Relaxed surfaces of Y8La4Ni8Cu4Si20SeS3 (Pmm2)

Miller indices refer to the conventional cell with roughly a = 8.1 Å, b = 4.0 Å, c = 25.7 Å. A slab's termination, or an adsorbate's site, needn't be the most stable one. Unless it was free, the lattice is the bulk crystal's, which may come from another functional.

A (010) slab (12 Cu, 12 La, 24 Ni, 9 S, 3 Se, 60 Si and 24 Y atoms), relaxed in r2SCAN with the first 48 atoms held:
144
Lattice="8.0592 0 0 0 25.7128 0 0 0 25.6262" pbc="T T F"
Si 2.014 0 11.814
Si 6.046 0 11.814
Ni 0 1.143 11.814
Ni 4.03 1.138 11.814
Si 0 3.392 11.814
Si 4.03 3.385 11.814
Y 2.016 5.727 11.814
Y 6.044 5.727 11.814
Si 0 8.148 11.814
Si 4.03 8.137 11.814
Cu 2.031 9.399 11.814
Cu 6.028 9.399 11.814
S 2.018 11.708 11.814
S 6.041 11.708 11.814
La 2.05 14.882 11.814
La 6.009 14.882 11.814
Si 0 17.59 11.814
Si 4.03 17.59 11.814
Ni 2.017 18.743 11.814
Ni 6.042 18.743 11.814
Si 2.015 21.01 11.814
Si 6.045 21.01 11.814
Y 0 23.398 11.814
Y 4.03 23.4 11.814
Si 0 0.012 13.812
Si 4.03 0.009 13.812
Y 2.014 2.323 13.812
Y 6.045 2.323 13.812
Si 0 4.718 13.812
Si 4.03 4.707 13.812
Ni 0 6.989 13.812
Ni 4.03 6.971 13.812
Si 2.023 8.136 13.812
Si 6.037 8.136 13.812
La 0 10.804 13.812
La 4.03 10.897 13.812
Se 0 13.923 13.812
S 4.03 14.005 13.812
Cu 4.03 16.33 13.812
Cu 0 16.35 13.812
Si 2.018 17.583 13.812
Si 6.041 17.583 13.812
Y 0 19.996 13.812
Y 4.03 20.002 13.812
Si 2.014 22.335 13.812
Si 6.045 22.335 13.812
Ni 2.014 24.582 13.812
Ni 6.045 24.582 13.812
Cu 2.023 9.365 7.726
Cu 6.036 9.365 7.726
S 2.007 11.669 7.714
S 6.052 11.669 7.714
Si 0 17.582 7.701
Si 4.03 17.588 7.71
Si 0 3.445 7.833
Si 4.03 3.44 7.83
La 2.037 15.161 7.816
La 6.022 15.161 7.816
Si 2.012 21.091 7.828
Si 6.047 21.091 7.828
Si 2.014 25.708 7.766
Si 6.045 25.708 7.766
Ni 0 1.123 7.858
Ni 4.03 1.12 7.857
Y 2.014 5.787 7.912
Y 6.045 5.787 7.912
Si 0 8.077 7.871
Si 4.03 8.08 7.888
Ni 2.015 18.748 7.901
Ni 6.044 18.748 7.901
Y 0 23.432 7.879
Y 4.03 23.431 7.88
La 0 10.955 9.601
La 4.03 11.065 9.586
Se 0 14.012 9.713
S 4.03 14.094 9.708
Si 0 0.009 9.813
Si 4.03 0.008 9.812
Y 2.014 2.329 9.78
Y 6.045 2.329 9.78
Si 0 4.675 9.827
Si 4.03 4.665 9.825
Si 2.023 8.159 9.767
Si 6.036 8.159 9.767
Cu 0 16.413 9.813
Cu 4.03 16.387 9.816
Si 2.019 17.595 9.809
Si 6.04 17.595 9.809
Y 0 19.973 9.757
Y 4.03 19.981 9.757
Si 2.014 22.324 9.821
Si 6.045 22.324 9.821
Ni 2.014 24.573 9.824
Ni 6.045 24.573 9.824
Ni 0 6.936 9.88
Ni 4.03 6.917 9.881
Si 2.014 0.003 15.815
Si 6.045 0.003 15.815
Ni 0 1.156 15.801
Ni 4.03 1.152 15.802
Si 0 3.407 15.805
Si 4.03 3.403 15.807
Si 0 8.15 15.821
Si 4.03 8.147 15.815
Cu 2.022 9.356 15.798
Cu 6.037 9.356 15.798
Ni 2.017 18.782 15.755
Ni 6.043 18.782 15.755
Si 2.015 21.043 15.802
Si 6.045 21.043 15.802
Y 0 23.391 15.847
Y 4.03 23.392 15.847
Y 2.015 5.761 15.871
Y 6.044 5.761 15.871
S 2.019 11.65 15.865
S 6.04 11.65 15.865
Si 0 17.539 15.879
Si 4.03 17.54 15.874
La 2.038 14.664 16.056
La 6.021 14.664 16.056
Y 2.014 2.299 17.746
Y 6.045 2.299 17.746
Ni 0 6.995 17.726
Ni 4.03 6.994 17.726
Si 2.022 17.611 17.746
Si 6.038 17.611 17.746
Y 0 19.931 17.714
Y 4.03 19.935 17.715
Si 0 4.643 17.796
Si 4.03 4.642 17.796
La 0 10.675 17.76
La 4.03 10.685 17.757
Si 2.014 22.274 17.796
Si 6.045 22.274 17.796
Ni 2.014 24.599 17.767
Ni 6.045 24.599 17.767
Si 0 0.016 17.855
Si 4.03 0.015 17.857
Si 2.018 8.182 17.9
Si 6.042 8.182 17.9
S 4.03 13.966 17.935
Cu 0 16.344 17.917
Cu 4.03 16.307 17.903
Se 0 13.893 18.117

A (212) slab (16 Cu, 16 La, 32 Ni, 12 S, 4 Se, 80 Si and 32 Y atoms), relaxed in r2SCAN with the first 78 atoms held:
192
Lattice="11.3479 0 0 5.6243 26.3314 0 0 0 27.4747" pbc="T T F"
Si 2.762 6.431 11.605
Si 8.436 6.441 11.608
Ni 4.194 0.424 11.733
Ni 9.867 0.424 11.732
Y 5.599 7.426 11.825
Y 11.274 7.426 11.826
Ni 8.41 20.748 11.858
Ni 14.087 20.747 11.861
Ni 2.762 8.641 12.093
Ni 8.436 8.659 12.097
Y 5.575 21.977 12.131
Y 11.249 21.971 12.13
Ni 1.356 2.64 12.222
Ni 7.03 2.645 12.223
Si 8.412 22.962 12.348
Si 14.085 22.962 12.348
Y 4.194 3.797 12.477
Y 9.867 3.797 12.477
Cu 5.588 11.014 12.605
Cu 11.285 11.009 12.628
Si 1.356 4.834 12.706
Si 7.03 4.84 12.707
La 8.436 12.384 12.919
La 2.762 12.474 12.939
Si 4.169 19.317 12.996
Si 7.003 19.31 12.992
Si 9.843 19.317 12.996
Si 12.682 19.309 12.997
S 5.597 13.268 13.112
S 11.276 13.267 13.116
Si 2.788 1.222 13.362
Si 5.624 1.234 13.364
Si 8.46 1.222 13.36
Si 11.298 1.232 13.363
Se 8.436 15.429 13.591
S 14.11 15.509 13.609
Si 4.188 9.474 13.724
Si 7.03 9.485 13.732
Si 9.873 9.472 13.735
Si 12.704 9.474 13.73
La 5.575 16.372 13.774
La 11.298 16.361 13.822
Si 7.006 23.95 14.019
Si 12.679 23.95 14.018
Cu 8.436 17.8 14.114
Cu 14.11 17.78 14.11
Y 9.843 24.988 14.248
Y 15.516 24.99 14.248
Si 5.624 5.83 14.378
Si 11.298 5.819 14.376
Ni 7.006 26.144 14.504
Ni 12.679 26.145 14.502
Y 2.787 6.815 14.595
Y 8.462 6.815 14.596
Ni 5.598 20.137 14.628
Ni 11.275 20.136 14.631
Ni 5.624 8.047 14.867
Ni 11.298 8.03 14.864
Y 8.436 21.36 14.9
Y 14.11 21.366 14.901
Ni 4.218 2.033 14.993
Ni 9.892 2.028 14.992
Si 5.6 22.351 15.119
Si 11.273 22.351 15.118
Y 1.381 3.186 15.247
Y 7.055 3.186 15.247
Cu 2.776 10.403 15.375
Cu 8.473 10.398 15.398
Si 4.218 4.229 15.477
Si 9.892 4.223 15.476
La 5.624 11.773 15.689
La 11.298 11.863 15.709
Si 4.191 18.699 15.763
Si 7.03 18.705 15.767
Si 9.87 18.698 15.767
Si 12.704 18.705 15.767
S 2.785 12.656 15.882
S 8.464 12.655 15.887
Si 2.91 2.269 8.012
Si 5.432 2.26 8.028
Si 8.55 2.279 8.023
Si 11.075 2.266 8.019
Si 9.973 10.619 8.508
Si 7.014 24.993 8.575
Si 12.689 24.962 8.58
Si 5.605 6.993 8.815
Y 9.77 26.054 8.796
Y 15.433 26.058 8.791
Ni 1.316 0.892 8.917
Ni 6.992 0.859 8.93
Si 11.351 6.993 8.893
Y 2.75 8.103 9.219
Y 8.4 8.15 9.178
Ni 11.305 9.151 9.439
Ni 5.552 9.072 9.547
Ni 5.541 21.241 9.472
Ni 11.219 21.185 9.48
Y 8.331 22.491 9.462
Y 14.025 22.484 9.464
Si 11.17 23.432 9.473
Si 5.499 23.471 9.481
Ni 4.16 3.34 9.564
Ni 9.821 3.356 9.562
Y 1.303 4.353 9.639
Y 6.974 4.383 9.643
Cu 8.322 11.604 9.744
Si 4.163 5.513 9.914
Si 9.846 5.536 9.916
Cu 2.751 11.618 9.997
S 14.075 13.831 10.076
Si 9.553 19.834 10.133
La 11.203 13.046 10.176
S 8.357 13.829 10.216
Si 7.166 19.828 10.173
Si 12.896 19.831 10.16
Si 15.286 19.819 10.163
La 5.566 13.237 10.292
Si 2.739 1.812 10.559
Si 5.61 1.821 10.558
Si 8.407 1.815 10.56
Si 11.271 1.822 10.551
Se 11.238 16.115 10.62
S 5.557 16.125 10.77
Si 6.995 10.127 10.937
La 8.371 16.923 10.939
Si 4.162 10.111 10.965
Si 12.687 10.079 10.971
Si 9.821 10.151 10.964
La 14.103 16.916 10.981
Cu 11.226 18.504 11.127
Cu 5.559 18.422 11.158
Si 9.832 24.525 11.28
Si 15.505 24.533 11.283
Y 6.968 25.584 11.51
Y 12.64 25.576 11.51
Si 2.799 0.612 16.132
Si 5.691 0.612 16.144
Si 8.476 0.61 16.134
Si 11.363 0.609 16.146
Se 5.608 14.791 16.378
S 11.295 14.847 16.416
Si 12.773 8.849 16.507
Si 4.227 8.879 16.483
Si 6.953 8.92 16.54
La 14.098 15.704 16.531
Si 9.911 8.869 16.591
La 8.476 15.702 16.561
Cu 5.625 17.137 16.738
Cu 11.285 17.103 16.729
Si 9.914 23.37 16.93
Si 15.588 23.368 16.931
Y 7.07 24.39 16.966
Y 12.744 24.39 16.966
Si 2.802 5.103 17.17
Ni 9.872 25.601 17.179
Ni 15.546 25.599 17.182
Si 8.534 5.185 17.279
Y 5.671 6.155 17.339
Y 11.399 6.267 17.383
Ni 8.465 19.559 17.441
Ni 14.136 19.559 17.44
Ni 2.877 7.292 17.466
Ni 8.383 7.436 17.527
Y 5.64 20.764 17.604
Y 11.315 20.769 17.606
Ni 1.421 1.431 17.685
Ni 7.106 1.428 17.685
Si 8.397 21.814 17.805
Si 14.069 21.815 17.806
Y 4.254 2.516 17.885
Y 9.925 2.534 17.894
Si 7.062 3.577 18.231
Cu 11.408 9.8 18.196
Cu 5.53 10.053 18.155
Si 1.38 3.579 18.25
La 8.411 11.205 18.454
La 2.782 11.447 18.548
Si 4.388 18.173 18.474
Si 6.848 18.186 18.488
Si 10.064 18.173 18.475
Si 12.512 18.175 18.458
S 5.647 12.209 18.721
S 11.219 12.018 18.759
Si 4.224 8.344 18.949
Si 6.867 8.327 19.018
Si 13.07 8.423 19.038
La 11.228 15.095 19.223
La 5.655 15.152 19.278
S 8.446 14.518 19.43
Cu 8.46 16.797 19.379
Cu 14.12 16.811 19.37
Se 14.105 14.43 19.648

A (100) slab (8 Cu, 8 La, 16 Ni, 6 S, 2 Se, 40 Si and 16 Y atoms), relaxed in r2SCAN with the first 48 atoms held:
96
Lattice="3.9945 0 0 0 25.7128 0 0 0 29.7449" pbc="T T F"
Ni 1.997 6.97 11.849
Si 0 8.13 11.847
La 1.997 10.83 11.816
S 1.997 14.005 11.847
Cu 1.997 16.314 11.834
Si 0 17.577 11.843
Si 1.997 0 11.852
Ni 0 1.13 11.852
Si 0 3.378 11.851
Si 1.997 4.702 11.851
Y 1.997 19.986 11.85
Y 0 23.389 11.851
Y 1.997 2.314 13.866
Y 0 5.717 13.866
Si 1.997 8.122 13.866
Cu 0 9.363 13.866
Se 0 11.79 13.866
La 0 14.908 13.866
Si 1.997 17.565 13.866
Ni 0 18.724 13.866
Si 0 20.995 13.866
Si 1.997 22.321 13.866
Ni 1.997 24.57 13.866
Si 0 25.701 13.866
Si 1.997 0 15.879
Ni 0 1.13 15.88
Si 0 3.378 15.88
Si 1.997 4.702 15.88
Ni 1.997 6.97 15.883
Si 0 8.13 15.884
La 1.997 10.83 15.915
S 1.997 14.005 15.884
Cu 1.997 16.314 15.897
Si 0 17.577 15.888
Y 1.997 19.986 15.881
Y 0 23.389 15.88
Y 1.997 2.312 17.895
Y 0 5.711 17.895
Si 1.997 8.122 17.895
Cu 0 9.383 17.895
S 0 11.708 17.895
La 0 14.816 17.895
Si 1.997 17.576 17.895
Ni 0 18.742 17.895
Si 0 21.006 17.895
Si 1.997 22.328 17.895
Ni 1.997 24.575 17.895
Si 0 25.703 17.895
Si 0 3.393 7.727
Si 1.997 4.739 7.728
S 1.997 13.926 7.74
Si 1.997 0.018 7.792
Si 0 8.197 7.755
Cu 1.997 16.251 7.779
Ni 0 1.114 7.896
Ni 1.997 7.038 7.907
La 1.997 10.724 7.909
Si 0 17.546 7.904
Y 1.997 19.759 7.947
Y 0 23.55 7.942
La 0 14.628 9.659
Y 1.997 2.344 9.816
Y 0 5.752 9.8
Si 1.997 8.152 9.838
S 0 11.66 9.801
Si 1.997 17.504 9.809
Si 0 21.015 9.772
Si 1.997 22.316 9.804
Si 0 0.002 9.86
Cu 0 9.369 9.852
Ni 0 18.756 9.893
Ni 1.997 24.559 9.866
Ni 1.997 6.946 19.843
Ni 0 1.142 19.882
Si 0 3.384 19.941
Si 0 8.197 19.934
S 1.997 14.021 19.929
Cu 1.997 16.312 19.865
Si 0 17.539 19.887
Y 1.997 19.951 19.94
Y 0 23.361 19.931
Si 1.997 25.7 19.888
Si 1.997 4.685 19.964
La 1.997 11.036 20.083
Y 1.997 2.152 21.805
Y 0 5.928 21.794
La 0 14.991 21.828
Ni 0 18.663 21.815
Si 1.997 8.117 21.852
Ni 1.997 24.587 21.851
Cu 0 9.376 22.002
Si 1.997 17.505 21.959
Si 0 20.961 22.012
Si 1.997 22.307 22.016
Si 0 25.684 21.956
Se 0 11.8 22.184

A (101) slab (8 Cu, 8 La, 16 Ni, 6 S, 2 Se, 40 Si and 16 Y atoms), relaxed in r2SCAN with the first 48 atoms held:
96
Lattice="3.9945 0 0 0 26.9463 0 0 0 31.7178" pbc="T T F"
Y 1.997 1.001 12.257
La 0 14.226 12.335
Si 0 7.154 12.436
Y 1.997 19.674 12.739
Ni 1.997 6.048 12.784
Si 0 25.732 12.951
Se 0 11.25 13.267
Ni 1.997 24.655 13.289
Si 1.997 3.885 13.465
Si 0 17.377 13.467
Si 0 2.621 13.861
Cu 1.997 16.175 13.853
Cu 0 8.934 13.993
Si 1.997 22.511 13.961
Si 1.997 7.751 14.364
Si 0 21.249 14.356
Ni 0 0.476 14.534
S 1.997 13.967 14.531
Si 1.997 26.344 14.872
Ni 0 19.089 15.033
Y 0 5.455 15.084
Si 1.997 17.977 15.382
La 1.997 10.948 15.51
Y 0 24.127 15.566
Y 1.997 2.208 16.101
La 0 15.343 16.207
Si 0 8.361 16.288
Ni 1.997 7.254 16.634
Y 1.997 20.879 16.583
Si 0 26.935 16.797
S 0 12.378 17.137
Ni 1.997 25.855 17.136
Si 1.997 5.09 17.31
Si 0 18.578 17.297
Si 0 3.826 17.705
Cu 1.997 17.37 17.666
Cu 0 10.159 17.832
Si 1.997 23.71 17.808
Si 1.997 8.956 18.209
Si 0 22.444 18.205
Ni 0 1.681 18.377
S 1.997 15.17 18.37
Si 1.997 0.603 18.715
Y 0 6.655 18.931
Ni 0 20.277 18.884
Si 1.997 19.171 19.231
La 1.997 12.132 19.289
Y 0 25.332 19.411
La 1.997 7.974 7.938
Si 0 5.838 8.621
Y 1.997 26.633 8.643
Si 0 24.521 9.035
Ni 1.997 4.898 9.115
S 0 9.828 9.069
Y 1.997 18.357 9.161
Si 1.997 2.667 9.427
Ni 1.997 23.55 9.467
Si 0 16.284 9.61
Cu 1.997 15.091 9.884
Si 1.997 21.336 9.905
Si 0 1.443 10
Cu 0 7.84 10.215
Si 0 20.117 10.517
Si 1.997 6.599 10.589
S 1.997 12.972 10.658
Ni 0 26.249 10.709
Si 1.997 25.14 11.069
Y 0 4.243 11.236
La 1.997 10.148 11.278
Ni 0 17.956 11.253
Si 1.997 16.775 11.579
Y 0 22.928 11.694
Y 1.997 3.402 19.972
Si 0 9.555 20.097
La 0 16.317 20.237
Ni 1.997 8.365 20.415
Y 1.997 22.086 20.439
Si 0 1.193 20.597
Ni 1.997 0.086 20.956
Si 1.997 6.205 21.147
Se 0 13.446 21.111
Si 0 19.765 21.087
Cu 1.997 18.542 21.46
Si 1.997 24.893 21.666
Si 0 4.99 21.762
Cu 0 11.196 21.807
Si 1.997 10.026 22.062
Ni 0 2.779 22.201
Si 0 23.673 22.248
Y 0 7.958 22.508
S 1.997 16.521 22.511
Si 1.997 1.811 22.633
Ni 0 21.447 22.579
Y 0 26.648 23.026
Si 1.997 20.496 23.069
La 0 18.319 23.701

A (101) slab (12 Cu, 12 La, 24 Ni, 9 S, 3 Se, 60 Si and 24 Y atoms), relaxed in r2SCAN with the first 48 atoms held:
144
Lattice="3.9945 0 0 0 26.9463 0 0 0 39.4081" pbc="T T F"
Y 1.997 2.208 16.101
La 0 15.343 16.207
Si 0 8.361 16.288
Ni 1.997 7.254 16.634
Y 1.997 20.879 16.583
Si 0 26.935 16.797
S 0 12.378 17.137
Ni 1.997 25.855 17.136
Si 1.997 5.09 17.31
Si 0 18.578 17.297
Si 0 3.826 17.705
Cu 1.997 17.37 17.666
Cu 0 10.159 17.832
Si 1.997 23.71 17.808
Si 1.997 8.956 18.209
Si 0 22.444 18.205
Ni 0 1.681 18.377
S 1.997 15.17 18.37
Si 1.997 0.603 18.715
Y 0 6.655 18.931
Ni 0 20.277 18.884
Si 1.997 19.171 19.231
La 1.997 12.132 19.289
Y 0 25.332 19.411
Y 1.997 3.412 19.947
La 0 16.636 20.025
Si 0 9.564 20.127
Y 1.997 22.085 20.43
Ni 1.997 8.458 20.475
Si 0 1.196 20.642
Ni 1.997 0.119 20.979
Se 0 13.661 20.958
Si 1.997 6.295 21.155
Si 0 19.788 21.157
Cu 1.997 18.585 21.543
Si 0 5.031 21.551
Cu 0 11.344 21.684
Si 1.997 24.921 21.651
Si 0 23.66 22.047
Si 1.997 10.161 22.055
Ni 0 2.887 22.224
S 1.997 16.378 22.221
Si 1.997 1.809 22.562
Ni 0 21.499 22.724
Y 0 7.865 22.774
Si 1.997 20.387 23.072
La 1.997 13.358 23.201
Y 0 26.537 23.257
La 1.997 7.894 7.941
Si 0 5.78 8.638
Y 1.997 26.636 8.678
S 0 9.763 9.047
Ni 1.997 4.867 9.15
Si 0 24.526 9.065
Y 1.997 18.404 9.196
Si 1.997 2.646 9.459
Ni 1.997 23.564 9.496
Si 0 16.33 9.639
Cu 1.997 15.12 9.851
Si 1.997 21.353 9.934
Si 0 1.434 10.05
Cu 0 7.786 10.228
S 1.997 12.947 10.527
Si 1.997 6.567 10.633
Si 0 20.139 10.574
Ni 0 26.244 10.75
Si 1.997 25.147 11.107
La 1.997 10.111 11.22
Y 0 4.227 11.269
Ni 0 17.98 11.307
Si 1.997 16.783 11.578
Y 0 22.943 11.721
La 0 14.141 12.19
Y 1.997 1.011 12.302
Si 0 7.133 12.467
Ni 1.997 6.004 12.845
Y 1.997 19.718 12.789
Si 0 25.737 12.99
Se 0 11.24 13.176
Ni 1.997 24.653 13.33
Si 1.997 3.855 13.493
Si 0 17.405 13.544
Cu 1.997 16.137 13.818
Si 0 2.613 13.883
Cu 0 8.954 13.931
Si 1.997 22.512 13.966
Si 1.997 7.771 14.348
Si 0 21.267 14.376
S 1.997 13.957 14.506
Ni 0 0.481 14.557
Si 1.997 26.345 14.888
Y 0 5.466 15.09
Ni 0 19.12 15.074
Si 1.997 17.964 15.362
La 1.997 10.976 15.458
Y 0 24.127 15.584
Y 1.997 4.619 23.774
La 0 17.713 23.94
Si 0 10.797 24.009
Ni 1.997 9.643 24.285
Y 1.997 23.281 24.258
Si 0 2.398 24.471
Ni 1.997 1.315 24.802
S 0 14.803 24.877
Si 1.997 7.487 24.981
Si 0 20.954 24.998
Si 0 6.237 25.39
Cu 1.997 19.739 25.406
Si 1.997 26.126 25.473
Cu 0 12.624 25.581
Si 1.997 11.346 25.832
Si 0 24.882 25.858
Ni 0 4.094 26.024
S 1.997 17.561 26.15
Si 1.997 3.006 26.366
Ni 0 22.726 26.489
Y 0 9.026 26.574
Si 1.997 21.595 26.854
Y 0 0.779 27.053
La 1.997 14.679 27.155
Y 1.997 5.797 27.635
Si 0 11.963 27.8
La 0 18.758 27.969
Ni 1.997 10.749 28.057
Y 1.997 24.506 28.083
Si 0 3.592 28.245
Ni 1.997 2.496 28.603
Si 0 22.204 28.71
Si 1.997 8.594 28.786
Se 0 15.904 28.979
Cu 1.997 21.01 29.109
Si 1.997 0.359 29.302
Si 0 7.381 29.425
Cu 0 13.59 29.527
Si 1.997 12.399 29.717
Ni 0 5.171 29.86
Si 0 26.097 29.897
Y 0 10.323 30.168
S 1.997 19 30.2
Ni 0 23.88 30.218
Si 1.997 4.211 30.291
Y 0 2.103 30.676
Si 1.997 22.961 30.727
La 0 20.808 31.367

A (211) slab (16 Cu, 16 La, 32 Ni, 12 S, 4 Se, 80 Si and 32 Y atoms), relaxed in r2SCAN with the first 80 atoms held:
192
Lattice="11.3479 0 0 2.8121 25.8689 0 0 0 27.9629" pbc="T T F"
Y 2.838 5.692 11.791
Y 8.51 5.692 11.79
Ni 5.674 6.929 11.927
Ni 11.348 6.947 11.929
Cu 2.849 9.341 12.205
Cu 8.499 9.343 12.182
Si 4.243 22.356 12.202
Si 9.917 22.356 12.203
La 11.348 10.739 12.348
Y 7.08 23.415 12.319
Y 12.754 23.413 12.319
La 5.674 10.831 12.358
S 2.839 11.637 12.449
S 8.509 11.638 12.444
Ni 4.242 24.59 12.448
Ni 9.918 24.59 12.449
Ni 4.268 0.976 12.698
Ni 9.942 0.981 12.698
Se 11.348 13.839 12.69
S 5.674 13.92 12.699
Y 1.431 2.154 12.827
Y 7.105 2.154 12.828
La 2.862 14.79 12.819
La 8.486 14.795 12.77
Si 4.268 3.209 12.944
Si 9.942 3.216 12.945
Cu 5.674 16.232 12.954
Cu 11.348 16.252 12.956
Ni 2.839 18.63 13.22
Ni 8.509 18.63 13.217
Y 5.674 19.881 13.356
Y 11.348 19.875 13.356
Si 1.436 7.931 13.47
Si 4.268 7.932 13.465
Si 7.099 7.932 13.46
Si 9.942 7.943 13.466
Si 2.837 20.884 13.467
Si 8.511 20.884 13.467
Si 2.836 25.557 13.982
Si 5.674 25.567 13.984
Si 8.512 25.557 13.983
Si 11.348 25.569 13.984
Si 2.862 4.368 14.499
Si 8.536 4.378 14.5
Si 4.268 17.329 14.502
Si 7.102 17.322 14.499
Si 9.942 17.329 14.502
Si 12.781 17.321 14.503
Y 5.698 5.381 14.61
Y 11.373 5.381 14.611
Ni 2.862 6.618 14.747
Ni 8.536 6.636 14.749
Cu 5.687 9.032 15.002
Cu 11.384 9.03 15.025
Si 7.105 22.045 15.022
Si 12.779 22.045 15.022
Y 4.268 23.104 15.139
Y 9.942 23.102 15.139
La 8.536 10.428 15.167
La 2.862 10.52 15.178
S 5.696 11.327 15.264
S 11.375 11.326 15.269
Ni 7.105 24.278 15.269
Ni 12.778 24.279 15.268
Ni 1.456 0.665 15.517
Ni 7.13 0.67 15.518
Se 8.536 13.528 15.509
S 2.862 13.609 15.518
Y 4.293 1.843 15.648
Y 9.966 1.843 15.647
La 5.674 14.484 15.59
La 11.398 14.479 15.639
Si 1.456 2.898 15.764
Si 7.13 2.905 15.764
Cu 2.862 15.92 15.773
Cu 8.536 15.941 15.776
Ni 5.697 18.319 16.036
Ni 11.374 18.318 16.04
Y 2.862 19.57 16.176
Y 8.536 19.564 16.175
Si 1.395 8.467 8.135
Si 3.907 8.545 8.09
Si 10.11 8.458 8.074
Si 8.517 4.936 8.922
Si 2.909 4.79 8.981
Y 11.329 5.907 9.042
Y 5.616 6.089 9.066
Si 10.14 17.866 9.131
Si 12.519 17.882 9.119
Ni 2.74 6.999 9.236
Ni 8.581 7.182 9.202
Cu 5.584 9.6 9.309
Cu 11.42 9.836 9.433
Si 7.104 22.693 9.385
Si 12.761 22.713 9.383
La 2.846 11.232 9.534
S 5.744 11.879 9.522
Se 2.898 14.286 9.515
La 8.56 11.12 9.555
S 11.338 12.042 9.61
Y 4.216 23.794 9.614
Y 9.894 23.799 9.621
Ni 7.05 24.894 9.701
Ni 12.715 24.913 9.69
S 8.476 14.267 9.75
La 11.309 14.953 9.903
Ni 1.397 1.161 9.974
Ni 7.079 1.229 9.97
Si 1.341 3.401 9.998
Si 7.015 3.48 9.982
Y 4.218 2.415 10.058
Y 9.851 2.459 10.062
La 5.726 14.911 10.054
Cu 8.533 16.537 10.073
Cu 2.816 16.602 10.07
Y 2.753 20.138 10.532
Y 8.462 20.13 10.529
Si 5.624 21.241 10.503
Si 4.186 8.218 10.637
Si 7.083 8.264 10.571
Si 10.005 8.285 10.622
Ni 11.314 19.126 10.589
Si 11.334 21.315 10.62
Si 1.395 8.238 10.658
Ni 5.647 19.051 10.732
Si 5.642 0.004 11.156
Si 8.524 0.008 11.164
Si 11.285 0 11.161
Si 5.679 25.859 11.167
Si 4.219 17.591 11.641
Si 7.116 17.593 11.62
Si 5.682 4.661 11.672
Si 11.364 4.655 11.687
Si 9.922 17.643 11.683
Si 12.75 17.646 11.673
Si 1.488 7.649 16.291
Si 4.264 7.62 16.271
Si 7.182 7.693 16.299
Si 9.938 7.68 16.315
Si 5.69 20.568 16.259
Si 11.367 20.555 16.25
Si 2.852 25.263 16.839
Si 5.722 25.259 16.833
Si 8.53 25.257 16.836
Si 11.386 25.261 16.835
Si 5.724 4.087 17.346
Ni 11.404 6.26 17.257
Si 4.349 16.963 17.326
Si 7.082 16.977 17.327
Si 11.446 4.075 17.429
Y 2.924 5.132 17.353
Y 8.607 5.17 17.402
Ni 5.7 6.312 17.422
Si 9.924 17.019 17.351
Si 12.858 17.026 17.36
Cu 2.866 8.796 17.692
Si 9.991 21.654 17.847
La 11.4 10.389 17.922
Si 4.277 21.667 17.853
Cu 8.652 8.703 17.957
La 5.765 10.117 17.956
Y 7.168 22.819 18.007
Y 12.833 22.828 18.014
Ni 9.977 23.848 17.986
Ni 4.301 23.862 17.981
S 8.634 10.971 18.187
S 2.867 10.918 18.331
Ni 4.323 0.474 18.367
Ni 9.992 0.463 18.374
Y 1.503 1.62 18.39
Y 7.162 1.632 18.393
La 2.892 14.133 18.436
Si 4.244 2.723 18.502
Si 9.913 2.708 18.508
Se 5.721 13.083 18.511
La 8.55 14.124 18.471
Cu 5.731 15.403 18.482
Cu 11.392 15.655 18.476
S 11.403 13.42 18.626
Si 7.021 7.363 18.795
Ni 2.967 18.098 18.763
Ni 8.495 18.065 18.788
Y 11.396 19.16 18.83
Y 5.743 19.32 18.914
Si 2.79 20.316 19.052
Si 8.56 20.291 19.077
Si 5.571 25.047 19.424
Si 3.032 25.063 19.426
Si 8.699 25.058 19.41
Si 11.23 25.052 19.429
Si 4.469 16.806 19.865
Si 6.946 16.817 19.882
